Relaxed surfaces of NiSi (Pm-3m)

Miller indices refer to the conventional cell with roughly a = 2.8 Å. A slab's termination, or an adsorbate's site, needn't be the most stable one. Unless it was free, the lattice is the bulk crystal's, which may come from another functional.

A (110) slab with OH added as an adsorbate (1 H, 16 Ni, 1 O and 16 Si atoms), relaxed in RPBE with the first 16 atoms held:
34
Lattice="5.7151 4.0412 0 -5.7151 4.0412 0 0 0 20.0418" pbc="T T F"
Si -1.429 2.021 5.673
Si 1.429 2.021 5.673
Si -1.429 6.062 5.673
Si 1.429 6.062 5.673
Ni 0 0 5.884
Ni -2.858 4.041 5.884
Ni 0 4.041 5.884
Ni 2.858 4.041 5.884
Ni -2.858 2.021 7.805
Ni 0 2.021 7.805
Ni 2.858 2.021 7.805
Si -4.286 4.041 7.754
Si -1.429 4.041 7.754
Si 1.429 4.041 7.754
Si 4.286 4.041 7.754
Ni 0 6.062 7.805
Ni -5.62 4.041 9.673
Ni 2.763 4.041 9.672
Si -1.428 1.964 9.779
Ni -2.814 4.038 9.771
Ni -0.043 4.039 9.77
Si -1.429 6.115 9.776
Si 1.432 2.019 9.856
Si 1.427 6.061 9.856
Ni -0.082 1.96 11.697
Ni 2.942 6.001 11.698
Ni -2.772 6.112 11.699
Ni -0.087 6.113 11.699
Si -4.293 4.037 11.821
Si 1.435 4.037 11.82
Si -1.428 4.035 11.89
Si 4.286 4.028 12.539
O 4.286 3.976 14.221
H 4.287 4.84 14.663

A (221) slab (30 Ni and 30 Si atoms), relaxed in r2SCAN with the first 22 atoms held:
60
Lattice="6.2583 0 0 -2.5033 7.51 0 0 0 27.974" pbc="T T F"
Ni 1.252 0.417 11.655
Ni 0 4.172 11.655
Si 1.877 2.712 12.121
Si 0.626 6.467 12.121
Ni 3.755 1.252 12.588
Ni 2.503 5.007 12.588
Si 4.381 3.546 13.054
Si 3.129 7.301 13.054
Ni 0 2.086 13.521
Ni -1.252 5.841 13.521
Si 1.877 0.626 13.987
Si 0.626 4.381 13.987
Ni 2.503 2.921 14.453
Ni 1.252 6.676 14.453
Si 4.381 1.46 14.92
Si 3.129 5.215 14.92
Ni 0 0 15.386
Ni -1.252 3.755 15.386
Si 0.626 2.295 15.853
Si -0.626 6.05 15.853
Ni 2.503 0.834 16.319
Ni 1.252 4.589 16.319
Si -1.2 6.495 7.216
Ni 5.825 0.572 7.383
Si 1.205 7.312 7.738
Si 2.339 3.544 7.824
Si 0.034 2.69 7.887
Ni 0.497 4.967 7.97
Ni 2.87 5.774 8.052
Ni 1.909 1.083 8.184
Ni 4.085 2.223 8.415
Si 4.636 4.499 8.728
Si -2.166 7.381 9.356
Ni 1.362 2.75 9.933
Ni -0.057 6.481 9.878
Si 1.786 5.003 10.056
Si 3.083 1.156 10.255
Si 5.493 2.009 10.309
Ni 3.731 3.439 10.775
Ni 2.434 7.201 10.854
Si 4.375 5.614 11.169
Si 3.135 3.148 16.805
Ni 5.076 1.561 17.12
Ni 3.779 5.322 17.199
Si 0.672 0.096 17.719
Si 2.017 6.753 17.665
Si -0.534 3.758 17.918
Ni -0.11 6.012 18.041
Ni 1.308 2.281 18.096
Si 3.418 1.38 18.618
Si 2.874 4.262 19.246
Ni 3.425 6.539 19.559
Ni 1.846 0.169 19.79
Ni 4.64 2.988 19.922
Ni 0.755 3.795 20.004
Si -1.087 5.218 20.15
Si 1.218 6.072 20.087
Si 0.046 1.449 20.236
Ni 4.188 0.68 20.591
Si 2.452 2.266 20.758

A (221) slab (42 Ni and 42 Si atoms), relaxed in r2SCAN with the first 22 atoms held:
84
Lattice="6.2583 0 0 -2.5033 7.51 0 0 0 33.5716" pbc="T T F"
Ni 2.503 2.921 14.453
Ni 1.252 6.676 14.453
Si 4.381 1.46 14.92
Si 3.129 5.215 14.92
Ni 0 0 15.386
Ni -1.252 3.755 15.386
Si 0.626 2.295 15.853
Si -0.626 6.05 15.853
Ni 2.503 0.834 16.319
Ni 1.252 4.589 16.319
Si 3.129 3.129 16.786
Si 1.877 6.884 16.786
Ni 5.007 1.669 17.252
Ni 3.755 5.424 17.252
Si 0.626 0.209 17.719
Si -0.626 3.964 17.719
Ni 1.252 2.503 18.185
Ni 0 6.258 18.185
Si 3.129 1.043 18.652
Si 1.877 4.798 18.652
Ni 3.755 3.338 19.118
Ni 2.503 7.093 19.118
Si -1.305 6.911 7.139
Ni 5.704 0.974 7.376
Si 3.599 0.183 7.73
Si 2.241 3.893 7.831
Si -0.053 3.077 7.931
Ni 0.392 5.377 7.911
Ni 2.784 6.118 7.907
Ni 1.791 1.433 8.248
Ni 3.996 2.587 8.46
Si 4.554 4.91 8.707
Si 0.136 0.097 9.289
Ni -0.181 6.913 9.848
Si 1.679 5.406 9.932
Ni 1.342 3.173 9.964
Si 3.03 1.528 10.336
Si -0.796 2.386 10.293
Ni 3.694 3.824 10.721
Ni 2.238 7.48 10.874
Si -1.846 5.933 11.186
Ni 0.817 0.994 11.329
Ni -0.103 4.174 11.824
Si 0.477 6.505 12.078
Si 1.902 2.925 12.174
Ni 2.515 5.292 12.535
Ni 3.566 1.208 12.751
Si 4.307 3.52 13.005
Si 3.148 7.493 13.009
Ni 0.028 2.163 13.626
Ni -1.317 5.802 13.551
Si 1.757 0.586 13.906
Si 0.673 4.431 13.969
Si 5.585 1.828 19.602
Si -1.757 5.672 19.666
Ni -0.028 4.096 19.946
Ni 1.317 0.457 20.021
Si 1.952 2.738 20.566
Si 0.607 6.275 20.563
Ni 2.693 5.05 20.82
Ni 3.743 0.966 21.037
Si 4.356 3.334 21.397
Si 3.278 7.264 21.493
Ni 0.103 2.085 21.747
Ni -0.817 5.264 22.242
Si 1.846 0.326 22.386
Ni 1.517 6.288 22.697
Ni 2.565 2.434 22.85
Si 3.229 4.73 23.235
Si 0.796 3.872 23.279
Si 4.58 0.852 23.639
Ni 4.916 3.085 23.608
Ni 3.936 6.856 23.724
Si -0.136 6.161 24.282
Si 1.704 1.348 24.864
Ni 2.263 3.671 25.112
Ni 4.467 4.825 25.324
Si 0.053 3.181 25.64
Ni 3.475 0.14 25.665
Ni 5.867 0.881 25.66
Si 4.017 2.366 25.741
Si 2.659 6.075 25.841
Ni 0.554 5.284 26.196
Si -1.199 6.857 26.432

A (221) slab (30 Ni and 30 Si atoms), relaxed in r2SCAN with the first 22 atoms held:
60
Lattice="6.2583 0 0 -2.5033 7.51 0 0 0 27.974" pbc="T T F"
Si 1.877 0.626 11.655
Si 0.626 4.381 11.655
Ni 2.503 2.921 12.121
Ni 1.252 6.676 12.121
Si 4.381 1.46 12.588
Si 3.129 5.215 12.588
Ni 0 0 13.054
Ni -1.252 3.755 13.054
Si 0.626 2.295 13.521
Si -0.626 6.05 13.521
Ni 2.503 0.834 13.987
Ni 1.252 4.589 13.987
Si 3.129 3.129 14.453
Si 1.877 6.884 14.453
Ni 5.007 1.669 14.92
Ni 3.755 5.424 14.92
Si 0.626 0.209 15.386
Si -0.626 3.964 15.386
Ni 1.252 2.503 15.853
Ni 0 6.258 15.853
Si 3.129 1.043 16.319
Si 1.877 4.798 16.319
Si 2.687 1.086 7.342
Si 0.339 0.285 7.532
Ni 0.857 2.483 7.463
Si 4.85 1.945 7.723
Si 1.271 4.835 7.659
Ni -0.405 6.438 7.865
Si 3.661 5.423 8.098
Ni 2.019 7.091 8.275
Ni -0.855 4.037 8.364
Ni 3.038 3.19 8.581
Ni 1.56 1.011 9.437
Si 0.977 3.236 9.58
Si 0.453 6.56 9.904
Ni 2.475 5.214 10.241
Si 3.375 7.456 10.157
Ni 3.923 1.245 10.355
Si 4.408 3.578 10.473
Ni -0.008 2.033 11.293
Ni -1.327 5.798 11.3
Ni 3.831 3.381 16.674
Ni 2.511 7.146 16.681
Si 4.354 5.601 17.501
Ni 1.084 0.423 17.619
Ni 0.028 3.965 17.733
Si 5.386 1.723 17.817
Si 2.05 2.619 18.07
Si 1.527 5.942 18.394
Ni 3.447 0.658 18.537
Ni -0.535 5.988 19.393
Ni 3.359 5.142 19.61
Ni 0.484 2.088 19.699
Si -1.157 3.756 19.876
Ni 2.909 2.741 20.109
Si 1.232 4.344 20.315
Si -2.346 7.233 20.251
Si 4.668 1.384 20.442
Ni 1.647 6.696 20.511
Si 2.319 0.583 20.632

A (221) slab (42 Ni and 42 Si atoms), relaxed in r2SCAN with the first 22 atoms held:
84
Lattice="6.2583 0 0 -2.5033 7.51 0 0 0 33.5716" pbc="T T F"
Si 3.129 3.129 14.453
Si 1.877 6.884 14.453
Ni 5.007 1.669 14.92
Ni 3.755 5.424 14.92
Si 0.626 0.209 15.386
Si -0.626 3.964 15.386
Ni 1.252 2.503 15.853
Ni 0 6.258 15.853
Si 3.129 1.043 16.319
Si 1.877 4.798 16.319
Ni 3.755 3.338 16.786
Ni 2.503 7.093 16.786
Si -0.626 1.877 17.252
Si -1.877 5.632 17.252
Ni 1.252 0.417 17.719
Ni 0 4.172 17.719
Si 1.877 2.712 18.185
Si 0.626 6.467 18.185
Ni 3.755 1.252 18.652
Ni 2.503 5.007 18.652
Si 4.381 3.546 19.118
Si 3.129 7.301 19.118
Si 2.103 0.771 7.394
Ni 0.259 2.126 7.384
Si 3.568 7.469 7.453
Si 0.726 4.545 7.566
Ni 2.505 3.054 7.697
Ni -0.891 6.129 7.86
Si 3.202 5.185 7.967
Si 4.332 1.61 8.053
Ni 1.465 6.824 8.257
Ni 4.956 3.712 8.418
Si 0.831 2.691 9.442
Ni 1.075 0.412 9.613
Si 3.37 3.141 9.943
Si 0.071 6.269 10.042
Ni 4.194 5.331 10.114
Si 2.802 7.096 10.212
Ni 1.774 4.761 10.28
Ni 3.563 0.94 10.426
Si -0.413 4.039 10.935
Ni -0.142 1.71 11.384
Si 1.793 0.469 11.833
Ni 2.602 2.76 12.243
Ni 1.34 6.54 12.166
Si 3.193 5.066 12.259
Si 4.312 1.285 12.625
Ni 5.047 3.61 13.076
Ni 3.747 7.363 13.191
Si -0.641 5.917 13.383
Si 0.66 2.264 13.483
Ni 1.27 4.574 14.024
Ni 2.516 0.895 14.148
Ni -1.264 5.781 19.423
Ni -0.018 2.101 19.548
Si 0.592 4.412 20.088
Si 1.893 0.759 20.188
Ni 1.259 6.823 20.38
Ni 2.463 3.065 20.495
Si 3.198 5.391 20.947
Si 4.317 1.61 21.312
Ni 4.907 3.916 21.329
Ni 6.17 0.136 21.406
Si -0.541 6.206 21.738
Ni 1.393 4.966 22.187
Si 1.665 2.637 22.637
Ni 3.947 5.735 23.145
Ni -0.522 1.915 23.292
Si 2.204 7.089 23.36
Si 1.181 0.407 23.53
Ni 3.316 1.344 23.457
Si 4.14 3.534 23.628
Ni 0.176 6.263 23.958
Si 0.421 3.984 24.129
Ni 2.554 2.964 25.154
Ni 3.541 7.361 25.315
Si 3.178 5.066 25.518
Si 4.308 1.49 25.604
Ni 2.142 0.546 25.711
Ni 5.005 3.621 25.874
Si 0.525 2.13 26.005
Si 1.439 6.716 26.119
Ni 0.993 4.549 26.188
Si -0.852 5.905 26.178

A (211) slab (14 Ni and 14 Si atoms), relaxed in r2SCAN:
28
Lattice="3.9581 0 0 0 4.8477 0 0 0 28.8339" pbc="T T F"
Si 0 3.17 7.109
Ni 0 0.762 7.423
Si 1.979 1.743 7.951
Ni 1.979 4.115 8.188
Si 0 4.544 9.43
Ni 0 2.152 9.579
Ni 1.979 0.67 10.38
Si 1.979 3.091 10.368
Si 0 1.032 11.693
Ni 0 3.446 11.755
Ni 1.979 2.003 12.638
Si 1.979 4.427 12.623
Si 0 2.337 13.953
Ni 0 4.748 13.963
Si 1.979 0.895 14.881
Ni 1.979 3.332 14.871
Ni 0 1.229 16.196
Si 0 3.652 16.211
Si 1.979 2.2 17.141
Ni 1.979 4.634 17.079
Si 0 0.141 18.466
Ni 0 2.562 18.454
Ni 1.979 1.08 19.255
Si 1.979 3.535 19.404
Ni 0 3.964 20.646
Si 0 1.488 20.883
Ni 1.979 2.47 21.411
Si 1.979 0.061 21.725

A (211) slab (19 Ni and 19 Si atoms), relaxed in r2SCAN:
38
Lattice="3.9581 0 0 0 4.8477 0 0 0 34.5469" pbc="T T F"
Si 0 2.756 7.017
Ni 0 0.326 7.327
Si 1.979 1.321 7.755
Ni 1.979 3.662 8.175
Si 0 4.205 9.349
Ni 0 1.787 9.465
Si 1.979 2.641 10.338
Ni 1.979 0.204 10.453
Si 0 0.87 11.6
Ni 0 3.269 11.629
Ni 1.979 1.711 12.726
Si 1.979 4.129 12.666
Ni 0 0.012 13.883
Si 0 2.444 13.859
Si 1.979 0.839 14.979
Ni 1.979 3.268 14.979
Ni 0 1.607 16.142
Si 0 4.036 16.131
Ni 1.979 0 17.273
Si 1.979 2.424 17.273
Si 0 0.812 18.416
Ni 0 3.241 18.405
Ni 1.979 1.579 19.568
Si 1.979 4.008 19.568
Si 0 2.403 20.687
Ni 0 4.836 20.664
Ni 1.979 3.137 21.821
Si 1.979 0.718 21.881
Ni 0 1.578 22.917
Si 0 3.978 22.947
Ni 1.979 4.643 24.094
Si 1.979 2.206 24.208
Ni 0 3.061 25.082
Si 0 0.643 25.197
Ni 1.979 1.186 26.372
Si 1.979 3.527 26.792
Ni 0 4.522 27.22
Si 0 2.092 27.53

A (221) slab (15 Ni and 15 Si atoms), relaxed in r2SCAN with the first 12 atoms held:
30
Lattice="3.9581 0 0 1.9791 5.9372 0 0 0 27.5075" pbc="T T F"
Si 1.979 0 11.188
Ni 3.958 1.319 11.655
Si 1.979 2.639 12.121
Ni 3.958 3.958 12.588
Si 1.979 5.277 13.054
Ni 1.979 0.66 13.521
Si 3.958 1.979 13.987
Ni 1.979 3.298 14.453
Si 3.958 4.618 14.92
Ni 0 0 15.386
Si 1.979 1.319 15.853
Ni 3.958 2.639 16.319
Ni 3.958 0.122 7.327
Si 1.979 1.31 7.493
Si 1.979 3.847 8.007
Ni 3.958 2.535 8.137
Ni 3.958 5.082 8.753
Si 3.958 0.592 9.424
Ni 1.979 2.017 9.9
Si 3.958 3.335 10.256
Ni 1.979 4.619 10.781
Si 1.979 3.97 16.881
Ni 3.958 5.276 17.169
Si 3.958 0.661 17.794
Ni 1.979 1.915 18.028
Si 3.958 4.302 19.273
Ni 3.958 2.005 19.705
Ni 1.979 5.469 19.933
Si 1.979 0.788 20.195
Si 1.979 3.189 20.269

A (110) slab with N added as an adsorbate (1 N, 16 Ni and 16 Si atoms), relaxed in r2SCAN with the first 16 atoms held:
33
Lattice="5.5991 3.9592 0 -5.5991 3.9592 0 0 0 19.9187" pbc="T T F"
Si -4.199 3.959 5.677
Si -1.4 3.959 5.677
Si 1.4 3.959 5.677
Si 4.199 3.959 5.677
Ni -2.8 1.98 5.868
Ni 0 1.98 5.868
Ni 2.8 1.98 5.868
Ni 0 5.939 5.868
Si -1.4 1.98 7.711
Si 1.4 1.98 7.711
Si -1.4 5.939 7.711
Si 1.4 5.939 7.711
Ni 0 0 7.766
Ni -2.8 3.959 7.766
Ni 0 3.959 7.766
Ni 2.8 3.959 7.766
Ni 2.8 1.98 9.549
Ni -2.8 1.98 9.615
Ni 0.078 1.98 9.688
Si -4.178 3.937 9.729
Si -1.421 3.937 9.729
Si 1.421 3.982 9.729
Si 4.178 3.982 9.729
Ni -0.078 5.939 9.688
Ni 0 0 11.567
Ni -2.8 3.805 11.611
Ni 0 3.959 11.567
Ni 2.8 4.114 11.611
Si -1.345 1.98 11.857
Si 1.21 1.98 11.865
Si -1.21 5.939 11.865
Si 1.345 5.939 11.857
N 2.8 1.98 12.494

A (110) slab with N added as an adsorbate (1 N, 16 Ni and 16 Si atoms), relaxed in r2SCAN with the first 16 atoms held:
33
Lattice="5.5991 3.9592 0 -5.5991 3.9592 0 0 0 19.9187" pbc="T T F"
Si -4.199 3.959 5.677
Si -1.4 3.959 5.677
Si 1.4 3.959 5.677
Si 4.199 3.959 5.677
Ni -2.8 1.98 5.868
Ni 0 1.98 5.868
Ni 2.8 1.98 5.868
Ni 0 5.939 5.868
Si -1.4 1.98 7.711
Si 1.4 1.98 7.711
Si -1.4 5.939 7.711
Si 1.4 5.939 7.711
Ni 0 0 7.766
Ni -2.8 3.959 7.766
Ni 0 3.959 7.766
Ni 2.8 3.959 7.766
Ni -2.8 2.046 9.518
Ni 2.8 1.98 9.515
Ni 0.131 1.981 9.681
Ni -0.131 5.94 9.681
Si -4.171 3.918 9.803
Si -1.428 3.918 9.803
Si 1.5 4.003 9.76
Si 4.099 4.003 9.76
Ni 0.125 4.017 11.545
Ni 5.474 4.017 11.545
Ni 2.8 4.692 11.633
Si 1.339 2.053 11.737
Ni -2.8 3.487 11.738
Si -1.339 6.012 11.737
Si -1.036 2.079 12.181
Si 1.036 6.038 12.181
N -2.8 5.409 12.4

A (110) slab (16 Ni and 16 Si atoms), relaxed in r2SCAN with the first 16 atoms held:
32
Lattice="5.5991 3.9592 0 -5.5991 3.9592 0 0 0 19.9187" pbc="T T F"
Si -4.199 3.959 5.677
Si -1.4 3.959 5.677
Si 1.4 3.959 5.677
Si 4.199 3.959 5.677
Ni -2.8 1.98 5.868
Ni 0 1.98 5.868
Ni 2.8 1.98 5.868
Ni 0 5.939 5.868
Si -1.4 1.98 7.711
Si 1.4 1.98 7.711
Si -1.4 5.939 7.711
Si 1.4 5.939 7.711
Ni 0 0 7.766
Ni -2.8 3.959 7.766
Ni 0 3.959 7.766
Ni 2.8 3.959 7.766
Ni -2.8 1.992 9.65
Ni 0 1.987 9.65
Ni 2.8 1.992 9.652
Si -4.2 3.967 9.71
Si -1.399 3.967 9.71
Si 1.4 3.967 9.711
Si 4.199 3.967 9.711
Ni 0 5.946 9.65
Ni 0.001 0.011 11.561
Ni -2.8 3.974 11.559
Ni -0.001 3.97 11.561
Ni 2.8 3.974 11.561
Si -1.399 1.992 11.729
Si 1.401 1.993 11.729
Si -1.401 5.952 11.729
Si 1.399 5.951 11.729

A (110) slab with O added as an adsorbate (16 Ni, 1 O and 16 Si atoms), relaxed in r2SCAN with the first 16 atoms held:
33
Lattice="5.5991 3.9592 0 -5.5991 3.9592 0 0 0 19.9187" pbc="T T F"
Si -4.199 3.959 5.677
Si -1.4 3.959 5.677
Si 1.4 3.959 5.677
Si 4.199 3.959 5.677
Ni -2.8 1.98 5.868
Ni 0 1.98 5.868
Ni 2.8 1.98 5.868
Ni 0 5.939 5.868
Si -1.4 1.98 7.711
Si 1.4 1.98 7.711
Si -1.4 5.939 7.711
Si 1.4 5.939 7.711
Ni 0 0 7.766
Ni -2.8 3.959 7.766
Ni 0 3.959 7.766
Ni 2.8 3.959 7.766
Ni -2.77 5.941 9.529
Ni -2.793 2.012 9.625
Ni 0.003 1.984 9.582
Si 4.243 3.964 9.643
Ni -0.024 5.926 9.614
Si -4.233 3.927 9.736
Si 1.414 4.081 9.729
Si -1.448 4.01 9.795
Ni 1.576 2.948 11.571
Ni -3.134 4.515 11.601
Ni 3.769 4.627 11.664
Si -1.684 6.373 11.667
Ni -1.018 2.972 11.776
Si 0.135 4.882 11.928
Si 0.323 1.127 11.985
Si -3.104 2.451 12.306
O 1.159 5.722 12.965

A (110) slab with O added as an adsorbate (16 Ni, 1 O and 16 Si atoms), relaxed in r2SCAN with the first 16 atoms held:
33
Lattice="5.5991 3.9592 0 -5.5991 3.9592 0 0 0 19.9187" pbc="T T F"
Si -4.199 3.959 5.677
Si -1.4 3.959 5.677
Si 1.4 3.959 5.677
Si 4.199 3.959 5.677
Ni -2.8 1.98 5.868
Ni 0 1.98 5.868
Ni 2.8 1.98 5.868
Ni 0 5.939 5.868
Si -1.4 1.98 7.711
Si 1.4 1.98 7.711
Si -1.4 5.939 7.711
Si 1.4 5.939 7.711
Ni 0 0 7.766
Ni -2.8 3.959 7.766
Ni 0 3.959 7.766
Ni 2.8 3.959 7.766
Ni -2.797 2.014 9.627
Ni -0.003 5.973 9.627
Ni 0.065 2.036 9.726
Ni 2.734 2.036 9.726
Si -4.199 3.991 9.716
Si -1.414 3.999 9.703
Si 1.4 4.045 9.697
Si 4.213 3.999 9.703
Ni -2.725 3.981 11.569
Ni -0.017 4.042 11.568
Ni 2.817 4.042 11.568
Ni 5.524 3.981 11.569
Si -1.438 2.076 11.733
Si -1.362 6.036 11.733
Si 1.4 5.975 11.702
Si 1.4 2.27 11.769
O -4.199 4.914 12.709

A (110) slab (16 Ni and 16 Si atoms), relaxed in r2SCAN with the first 16 atoms held:
32
Lattice="5.5991 3.9592 0 -5.5991 3.9592 0 0 0 19.9187" pbc="T T F"
Si -4.199 3.959 5.677
Si -1.4 3.959 5.677
Si 1.4 3.959 5.677
Si 4.199 3.959 5.677
Ni -2.8 1.98 5.868
Ni 0 1.98 5.868
Ni 2.8 1.98 5.868
Ni 0 5.939 5.868
Si -1.4 1.98 7.711
Si 1.4 1.98 7.711
Si -1.4 5.939 7.711
Si 1.4 5.939 7.711
Ni 0 0 7.766
Ni -2.8 3.959 7.766
Ni 0 3.959 7.766
Ni 2.8 3.959 7.766
Ni -2.795 1.993 9.58
Ni 0.005 1.975 9.575
Ni 2.812 1.995 9.558
Ni -0.015 5.925 9.605
Si -4.239 3.934 9.729
Si 1.424 4.042 9.71
Si 4.249 3.952 9.717
Si -1.448 4.038 9.763
Ni 1.418 2.973 11.629
Ni -1.254 2.984 11.692
Ni -3.369 4.556 11.676
Ni 3.555 4.573 11.719
Si -1.86 6.314 11.822
Si 0.116 4.917 11.856
Si 0.092 1.174 12.017
Si 2.096 6.325 11.977

A (110) slab (16 Ni and 16 Si atoms), relaxed in HSE06+D4 with the first 16 atoms held:
32
Lattice="5.5991 3.9592 0 -5.5991 3.9592 0 0 0 19.9187" pbc="T T F"
Si -4.199 3.959 5.677
Si -1.4 3.959 5.677
Si 1.4 3.959 5.677
Si 4.199 3.959 5.677
Ni -2.8 1.98 5.868
Ni 0 1.98 5.868
Ni 2.8 1.98 5.868
Ni 0 5.939 5.868
Si -1.4 1.98 7.711
Si 1.4 1.98 7.711
Si -1.4 5.939 7.711
Si 1.4 5.939 7.711
Ni 0 0 7.766
Ni -2.8 3.959 7.766
Ni 0 3.959 7.766
Ni 2.8 3.959 7.766
Ni -2.8 1.98 9.577
Ni 0 1.98 9.577
Ni 2.8 1.98 9.577
Ni 0 5.939 9.577
Si -4.199 3.959 9.669
Si -1.4 3.959 9.669
Si 1.4 3.959 9.669
Si 4.199 3.959 9.669
Ni 0 0 11.521
Ni -2.8 3.959 11.521
Ni 0 3.959 11.521
Ni 2.8 3.959 11.521
Si -1.4 1.98 11.606
Si 1.4 1.98 11.606
Si -1.4 5.939 11.606
Si 1.4 5.939 11.606

A (110) slab with N added as an adsorbate (1 N, 16 Ni and 16 Si atoms), relaxed in HSE06+D4 with the first 16 atoms held:
33
Lattice="5.5991 3.9592 0 -5.5991 3.9592 0 0 0 19.9187" pbc="T T F"
Si -4.199 3.959 5.677
Si -1.4 3.959 5.677
Si 1.4 3.959 5.677
Si 4.199 3.959 5.677
Ni -2.8 1.98 5.868
Ni 0 1.98 5.868
Ni 2.8 1.98 5.868
Ni 0 5.939 5.868
Si -1.4 1.98 7.711
Si 1.4 1.98 7.711
Si -1.4 5.939 7.711
Si 1.4 5.939 7.711
Ni 0 0 7.766
Ni -2.8 3.959 7.766
Ni 0 3.959 7.766
Ni 2.8 3.959 7.766
Ni -2.8 2.04 9.519
Ni 2.8 2.002 9.498
Ni 0.138 1.947 9.622
Ni -0.138 5.906 9.622
Si -4.187 3.904 9.727
Si -1.412 3.904 9.727
Si 1.464 4.005 9.696
Si 4.135 4.005 9.696
Ni 0.087 3.995 11.477
Ni 5.512 3.995 11.477
Si 1.345 2.067 11.646
Ni -2.8 3.543 11.644
Ni 2.8 4.53 11.564
Si -1.345 6.026 11.646
Si -1.093 2.038 11.961
Si 1.093 5.997 11.961
N -2.8 5.464 12.346

A (110) slab with O added as an adsorbate (16 Ni, 1 O and 16 Si atoms), relaxed in HSE06+D4 with the first 16 atoms held:
33
Lattice="5.5991 3.9592 0 -5.5991 3.9592 0 0 0 19.9187" pbc="T T F"
Si -4.199 3.959 5.677
Si -1.4 3.959 5.677
Si 1.4 3.959 5.677
Si 4.199 3.959 5.677
Ni -2.8 1.98 5.868
Ni 0 1.98 5.868
Ni 2.8 1.98 5.868
Ni 0 5.939 5.868
Si -1.4 1.98 7.711
Si 1.4 1.98 7.711
Si -1.4 5.939 7.711
Si 1.4 5.939 7.711
Ni 0 0 7.766
Ni -2.8 3.959 7.766
Ni 0 3.959 7.766
Ni 2.8 3.959 7.766
Ni 0.001 1.971 9.526
Ni -2.77 5.952 9.482
Ni -2.814 2.026 9.601
Si 4.246 3.967 9.593
Ni -0.012 5.92 9.576
Si -4.241 3.932 9.685
Si -1.435 4.021 9.72
Si 1.425 4.084 9.682
Ni 1.566 2.937 11.505
Ni -3.147 4.507 11.527
Ni 3.76 4.588 11.599
Si -1.667 6.336 11.583
Ni -1.048 2.951 11.683
Si 0.133 4.851 11.847
Si 0.306 1.124 11.875
Si -3.132 2.434 12.173
O 1.171 5.679 12.871

A (100) slab with N added as an adsorbate (1 N, 24 Ni and 24 Si atoms), relaxed in r2SCAN with the first 27 atoms held:
49
Lattice="2.7995 5.5991 0 -5.5991 5.5991 0 0 0 25.1782" pbc="T T F"
Ni -0.014 0.887 6.535
Ni -2.814 6.486 6.535
Ni -0.014 6.486 6.535
Si -1.414 2.56 6.729
Si -4.214 4.812 6.729
Si -1.414 4.812 6.729
Si 1.385 4.812 6.729
Si -4.214 8.16 6.729
Si -1.414 8.16 6.729
Ni -0.014 2.34 8.721
Ni -2.814 5.033 8.721
Ni -0.014 5.033 8.721
Ni -2.814 7.939 8.721
Ni -0.014 7.939 8.721
Ni -2.814 10.632 8.721
Si -4.214 6.486 9.918
Si -1.414 6.486 9.918
Si 1.385 6.486 9.918
Si -1.414 3.686 9.984
Si 1.385 3.686 9.984
Si -1.414 9.285 9.984
Ni -0.014 2.286 11.354
Ni -2.814 5.086 11.354
Ni -0.014 5.086 11.354
Ni -2.814 7.885 11.354
Ni -0.014 7.885 11.354
Ni -2.814 10.685 11.354
Si -1.419 6.48 12.724
Si 1.39 6.491 12.724
Si -1.414 3.686 12.817
Si 1.362 3.654 12.787
Si -4.214 6.486 12.788
Si -1.391 9.317 12.787
Ni -0.047 2.219 13.96
Ni 0.023 5.142 13.967
Ni -2.782 5.154 13.96
Ni -0.052 7.829 13.967
Ni -2.774 7.89 13.959
Ni -2.854 10.68 13.959
Si -1.39 2.293 15.942
Si -1.438 5.08 15.942
Si 1.513 5.568 15.88
Si -1.542 7.403 15.88
Ni -3.159 3.666 15.974
Ni 0.33 3.707 15.974
Ni -2.814 9.285 16.151
Si -4.282 5.089 17.069
Si -4.146 7.882 17.069
N -4.214 6.486 17.909

A (100) slab with N added as an adsorbate (1 N, 24 Ni and 24 Si atoms), relaxed in r2SCAN with the first 27 atoms held:
49
Lattice="2.7995 5.5991 0 -5.5991 5.5991 0 0 0 25.1782" pbc="T T F"
Ni -0.014 0.887 6.535
Ni -2.814 6.486 6.535
Ni -0.014 6.486 6.535
Si -1.414 2.56 6.729
Si -4.214 4.812 6.729
Si -1.414 4.812 6.729
Si 1.385 4.812 6.729
Si -4.214 8.16 6.729
Si -1.414 8.16 6.729
Ni -0.014 2.34 8.721
Ni -2.814 5.033 8.721
Ni -0.014 5.033 8.721
Ni -2.814 7.939 8.721
Ni -0.014 7.939 8.721
Ni -2.814 10.632 8.721
Si -4.214 6.486 9.918
Si -1.414 6.486 9.918
Si 1.385 6.486 9.918
Si -1.414 3.686 9.984
Si 1.385 3.686 9.984
Si -1.414 9.285 9.984
Ni -0.014 2.286 11.354
Ni -2.814 5.086 11.354
Ni -0.014 5.086 11.354
Ni -2.814 7.885 11.354
Ni -0.014 7.885 11.354
Ni -2.814 10.685 11.354
Si -1.363 6.424 12.729
Si 1.386 6.503 12.739
Si -1.423 3.722 12.79
Si 1.413 3.652 12.848
Si -4.266 6.51 12.769
Si -1.422 9.324 12.773
Ni -2.701 7.785 13.851
Ni -0.047 2.29 14.036
Ni 0.009 5.103 14.009
Ni -2.895 5.173 13.997
Ni 0.005 7.877 13.957
Ni -2.87 10.766 14.025
Ni -3.412 9.018 15.744
Si -1.487 2.053 15.925
Si -1.45 7.955 15.906
Ni -2.532 3.866 16.03
Si -4.406 4.83 15.957
Si -1.334 5.672 15.962
Ni -0.098 3.866 16.271
Si 1.623 5.46 16.372
Si 0.911 1.982 16.676
N -5.021 5.967 17.118

A (211) slab with N added as an adsorbate (1 N, 16 Ni and 16 Si atoms), relaxed in r2SCAN with the first 16 atoms held:
33
Lattice="3.9592 4.849 0 -3.9592 4.849 0 0 0 21.9804" pbc="T T F"
Si 0 4.288 5.8
Si 0 9.137 5.8
Ni 0 1.864 6.108
Ni 0 6.713 6.108
Si -1.98 2.843 6.663
Si 1.98 2.843 6.663
Ni -1.98 5.211 6.932
Ni 1.98 5.211 6.932
Si 0 0.866 8.138
Si 0 5.715 8.138
Ni 0 3.326 8.244
Ni 0 8.175 8.244
Si -1.98 4.225 9.095
Si 1.98 4.225 9.095
Ni -1.98 6.674 9.06
Ni 1.98 6.674 9.06
Si 0.012 2.283 10.383
Ni 0.103 4.741 10.373
Si -0.041 7.109 10.436
Ni -0.045 9.473 10.45
Ni -2.005 3.192 11.144
Si -1.864 5.567 11.317
Si 2.048 5.655 11.376
Ni 1.873 3.118 11.453
Ni 0.24 1.359 12.497
Si 0.205 8.404 12.74
Ni 0.139 5.982 12.783
Ni -1.801 4.524 13.371
Si 0.282 3.631 13.474
Ni 2.406 4.784 13.465
Si 2.141 7.059 13.605
Si -1.782 6.772 13.73
N 1.626 3.346 14.541
